Relaxed structures from a DFT study of the Ta adatom on Si-terminated C40 TaSi2(10-10)

They can include metastable forms and reference structures, such as a clean host or a free molecule. Learned potentials proposed many of the starting structures, and made any amorphous part.

A slab (Si90Ta37), relaxed in r2SCAN with the first 54 atoms held:
127
Lattice="14.3298 0 0 4.7766 13.1139 0 0 0 24" pbc="T T F"
Si 2.388 1.093 6.5
Si 7.165 1.093 6.5
Si 11.941 1.093 6.5
Si 7.165 7.65 6.5
Si 11.941 7.65 6.5
Si 16.718 7.65 6.5
Si 1.253 3.278 7.155
Si 6.03 3.278 7.155
Si 10.806 3.278 7.155
Si 3.523 5.464 7.155
Si 8.3 5.464 7.155
Si 13.076 5.464 7.155
Si 6.03 9.835 7.155
Si 10.806 9.835 7.155
Si 15.583 9.835 7.155
Si 8.3 12.021 7.155
Si 13.076 12.021 7.155
Si 17.853 12.021 7.155
Ta 4.777 1.093 7.811
Ta 9.553 1.093 7.811
Ta 14.33 1.093 7.811
Ta 4.777 7.65 7.811
Ta 9.553 7.65 7.811
Ta 14.33 7.65 7.811
Si 3.523 3.278 8.466
Si 8.3 3.278 8.466
Si 13.076 3.278 8.466
Si 6.03 5.464 8.466
Si 10.806 5.464 8.466
Si 15.583 5.464 8.466
Si 8.3 9.835 8.466
Si 13.076 9.835 8.466
Si 17.853 9.835 8.466
Si 6.03 12.021 8.466
Si 10.806 12.021 8.466
Si 15.583 12.021 8.466
Si 2.388 1.093 9.121
Si 7.165 1.093 9.121
Si 11.941 1.093 9.121
Si 7.165 7.65 9.121
Si 11.941 7.65 9.121
Si 16.718 7.65 9.121
Ta 1.194 3.278 9.879
Ta 5.971 3.278 9.879
Ta 10.747 3.278 9.879
Ta 3.583 5.464 9.879
Ta 8.359 5.464 9.879
Ta 13.136 5.464 9.879
Ta 5.971 9.835 9.879
Ta 10.747 9.835 9.879
Ta 15.524 9.835 9.879
Ta 8.359 12.021 9.879
Ta 13.136 12.021 9.879
Ta 17.912 12.021 9.879
Si 9.554 7.651 10.543
Si 14.327 7.661 10.549
Si 4.771 1.089 10.592
Si 9.56 1.093 10.553
Si 14.345 1.089 10.595
Si 4.779 7.649 10.558
Si 3.626 3.277 11.306
Si 8.408 3.284 11.304
Si 13.173 3.273 11.274
Si 5.912 5.445 11.311
Si 10.694 5.456 11.299
Si 15.471 5.481 11.293
Si 3.641 9.83 11.307
Si 8.409 9.838 11.296
Si 13.198 9.848 11.309
Si 5.936 12.012 11.33
Si 10.707 11.999 11.302
Si 15.481 12.004 11.308
Ta 7.169 1.086 11.944
Ta 11.93 7.667 11.926
Ta 11.93 1.086 11.982
Ta 7.146 7.652 11.956
Ta 16.71 7.657 11.955
Ta 2.385 1.091 12.082
Si 15.411 3.327 12.597
Si 3.631 5.459 12.598
Si 8.423 5.472 12.59
Si 13.188 5.513 12.567
Si 8.461 11.999 12.631
Si 13.228 12.029 12.592
Si 17.988 11.999 12.603
Si 5.927 3.247 12.746
Si 10.641 3.276 12.698
Si 10.687 9.809 12.715
Si 15.474 9.835 12.738
Si 5.909 9.83 12.77
Si 9.547 1.095 13.144
Si 4.757 7.635 13.146
Si 9.541 7.638 13.111
Si 14.31 7.65 13.143
Si 14.238 1.023 13.17
Si 4.825 1.086 13.184
Ta 13.015 3.34 13.921
Ta 3.536 3.295 14.009
Ta 8.325 3.262 13.998
Ta 6.012 5.488 13.978
Ta 10.765 5.529 13.968
Ta 15.545 5.455 14.041
Ta 8.328 9.753 13.982
Ta 13.106 9.825 13.995
Ta 17.864 9.804 13.999
Ta 10.854 12.028 13.973
Ta 6.067 12.089 14.023
Ta 15.59 12.087 13.983
Si 7.184 1.095 14.704
Si 7.105 7.652 14.725
Si 11.877 7.699 14.692
Si 16.641 7.669 14.7
Si 12.077 1.123 14.845
Si 2.852 0.856 14.855
Ta 0.955 2.381 15.063
Si 18.023 12.074 15.216
Si 8.406 5.515 15.303
Si 13.129 5.527 15.284
Si 13.246 12.062 15.307
Si 3.69 5.575 15.379
Si 8.573 11.814 15.426
Si 9.63 1.078 15.598
Si 14.306 7.631 15.639
Si 4.788 7.729 15.641
Si 9.538 7.66 15.596
Si 5.022 0.737 15.873
Si 2.174 4.142 16.296

A slab (Si90Ta37), relaxed in r2SCAN with the first 54 atoms held:
127
Lattice="14.3298 0 0 4.7766 13.1139 0 0 0 24" pbc="T T F"
Si 2.388 1.093 6.5
Si 7.165 1.093 6.5
Si 11.941 1.093 6.5
Si 7.165 7.65 6.5
Si 11.941 7.65 6.5
Si 16.718 7.65 6.5
Si 1.253 3.278 7.155
Si 6.03 3.278 7.155
Si 10.806 3.278 7.155
Si 3.523 5.464 7.155
Si 8.3 5.464 7.155
Si 13.076 5.464 7.155
Si 6.03 9.835 7.155
Si 10.806 9.835 7.155
Si 15.583 9.835 7.155
Si 8.3 12.021 7.155
Si 13.076 12.021 7.155
Si 17.853 12.021 7.155
Ta 4.777 1.093 7.811
Ta 9.553 1.093 7.811
Ta 14.33 1.093 7.811
Ta 4.777 7.65 7.811
Ta 9.553 7.65 7.811
Ta 14.33 7.65 7.811
Si 3.523 3.278 8.466
Si 8.3 3.278 8.466
Si 13.076 3.278 8.466
Si 6.03 5.464 8.466
Si 10.806 5.464 8.466
Si 15.583 5.464 8.466
Si 8.3 9.835 8.466
Si 13.076 9.835 8.466
Si 17.853 9.835 8.466
Si 6.03 12.021 8.466
Si 10.806 12.021 8.466
Si 15.583 12.021 8.466
Si 2.388 1.093 9.121
Si 7.165 1.093 9.121
Si 11.941 1.093 9.121
Si 7.165 7.65 9.121
Si 11.941 7.65 9.121
Si 16.718 7.65 9.121
Ta 1.194 3.278 9.879
Ta 5.971 3.278 9.879
Ta 10.747 3.278 9.879
Ta 3.583 5.464 9.879
Ta 8.359 5.464 9.879
Ta 13.136 5.464 9.879
Ta 5.971 9.835 9.879
Ta 10.747 9.835 9.879
Ta 15.524 9.835 9.879
Ta 8.359 12.021 9.879
Ta 13.136 12.021 9.879
Ta 17.912 12.021 9.879
Si 4.774 1.09 10.543
Si 9.553 7.654 10.546
Si 9.563 1.091 10.55
Si 14.332 1.091 10.587
Si 4.777 7.653 10.56
Si 14.328 7.657 10.552
Si 3.65 3.284 11.294
Si 8.417 3.278 11.309
Si 13.179 3.273 11.299
Si 10.697 5.448 11.306
Si 5.92 5.452 11.302
Si 15.475 5.473 11.305
Si 3.637 9.831 11.308
Si 8.414 9.842 11.303
Si 13.193 9.85 11.315
Si 5.922 12.007 11.32
Si 10.683 12.004 11.32
Si 15.478 12.001 11.316
Ta 2.369 1.099 11.928
Ta 11.929 7.663 11.933
Ta 7.144 1.091 11.95
Ta 11.934 1.082 11.991
Ta 7.149 7.653 11.96
Ta 16.712 7.655 11.951
Si 15.455 3.314 12.588
Si 3.639 5.465 12.592
Si 8.434 5.471 12.59
Si 13.18 5.49 12.585
Si 8.391 12.03 12.628
Si 13.194 12.033 12.606
Si 17.991 12.001 12.613
Si 5.952 3.268 12.708
Si 10.683 3.27 12.734
Si 10.696 9.834 12.739
Si 15.471 9.829 12.744
Si 5.908 9.845 12.776
Si 4.72 1.108 13.096
Si 9.528 1.101 13.13
Si 4.757 7.636 13.142
Si 9.549 7.634 13.114
Si 14.312 7.646 13.14
Si 14.296 1.018 13.156
Ta 3.592 3.301 14.008
Ta 8.328 3.261 14.002
Ta 13.11 3.297 13.958
Ta 15.531 5.434 14.046
Ta 6.029 5.502 13.967
Ta 10.771 5.525 13.978
Ta 8.334 9.756 13.956
Ta 13.111 9.816 14.001
Ta 17.856 9.791 13.995
Ta 10.767 12.087 14.008
Ta 15.551 12.086 13.985
Ta 6.07 12.102 14.07
Si 7.104 7.673 14.731
Si 11.868 7.702 14.706
Si 16.638 7.652 14.694
Si 12.064 1.095 14.841
Si 7.064 1.163 14.784
Ta 1.275 2.203 14.98
Si 17.994 12.04 15.197
Si 8.405 5.519 15.3
Si 13.128 5.536 15.277
Si 13.175 12.082 15.281
Si 3.726 5.578 15.396
Si 8.458 11.796 15.426
Si 4.615 1.069 15.465
Si 9.604 1.081 15.559
Si 14.308 7.648 15.628
Si 9.535 7.658 15.601
Si 4.777 7.753 15.636
Si 2.359 0.307 16.285
Si 2.224 4.124 16.256
